Relaxed point defects in K2NaY2As3O12 (I41/acd)

Each is one defect in a periodic cell, named by the atoms that it adds and removes. Nearby atoms may have rearranged, and its site needn't be the most stable one. Unless it was free, the lattice is the bulk crystal's, which may come from another functional.

Ca in place of one Y atom (As12CaK8Na4O48Y7, charge +1), loosely relaxed in r2SCAN:
80
Lattice="6.6255 -6.6255 6.517 6.6255 6.6255 6.517 -6.6255 -6.6255 6.517" pbc="T T T"
O 1.229 -2.813 2.78
K 1.626 0.025 3.162
Na -0.084 -3.451 4.851
O 3.953 2.707 5.291
O 3.031 -4.218 5.36
O 2.099 0.663 5.82
K 3.308 -1.635 6.436
Y 0.018 0.004 6.413
K -3.272 -4.974 6.505
Y 6.605 -0.003 6.534
As 3.312 1.663 6.476
As 3.306 -4.885 6.859
O 4.757 -6.064 6.969
O -0.544 -4.528 7.029
O 0.569 -2.129 6.981
O 4.512 0.644 7.11
O 7.181 2.08 7.132
O 6.096 4.524 7.171
O -4.317 -7.287 7.286
O 2.113 -5.985 7.268
O 3.896 -3.717 7.882
As -0.014 -3.299 8.091
Na 6.797 -3.088 8.093
O 5.536 -5.875 8.222
As 6.638 3.3 8.199
O 0.643 0.631 8.448
O -0.686 -7.209 8.563
O 7.276 -0.647 8.602
O 3.767 -7.871 9.122
O -1.239 -2.729 9.123
O 2.714 -1.187 9.06
O -2.706 -5.373 9.184
O 1.179 -3.847 9.178
O 5.411 2.751 9.26
As 4.698 -6.626 9.72
As 1.644 -0.016 9.667
K 1.518 -6.663 9.843
As -1.706 -6.607 9.781
K 4.979 0.016 9.779
As 8.303 0.012 9.791
Y 3.259 3.241 9.756
Y 3.212 -3.172 9.909
O 1.188 -9.376 10.319
O -2.721 -7.85 10.347
O 3.769 -5.376 10.333
O 7.784 -3.861 10.254
O 5.382 -2.73 10.354
O 9.343 -1.186 10.417
O 2.623 1.189 10.361
O 5.961 -7.071 10.716
O 0.629 -0.744 10.802
O -0.705 -5.993 11.012
O 7.299 0.658 11.008
As 0.016 -9.965 11.415
Na -0.166 -3.377 11.446
As 6.613 -3.307 11.373
O 3.943 -9.288 11.777
O 2.693 -2.655 11.957
O -0.574 -8.733 12.448
O 2.076 -7.262 12.421
O 6.049 -4.528 12.418
O 7.231 -2.129 12.443
O 4.622 -0.683 12.415
O 0.588 -11.137 12.488
Ca 0.347 -0.141 12.9
As 3.314 -8.275 12.992
K 9.977 -1.669 13.018
Y 6.644 -0.032 13.046
K 3.284 -4.983 13.051
As 3.454 -1.69 13.131
O 4.566 -7.256 13.534
O 2.696 -9.281 14.215
O 9.297 -3.951 14.2
O 4.11 -2.77 14.274
Na 6.631 -3.4 14.642
O 2.694 -5.411 15.675
K 4.997 -6.645 16.194
Y 3.3 -9.922 16.274
Y 3.371 -3.34 16.297
O 5.453 -3.958 16.87
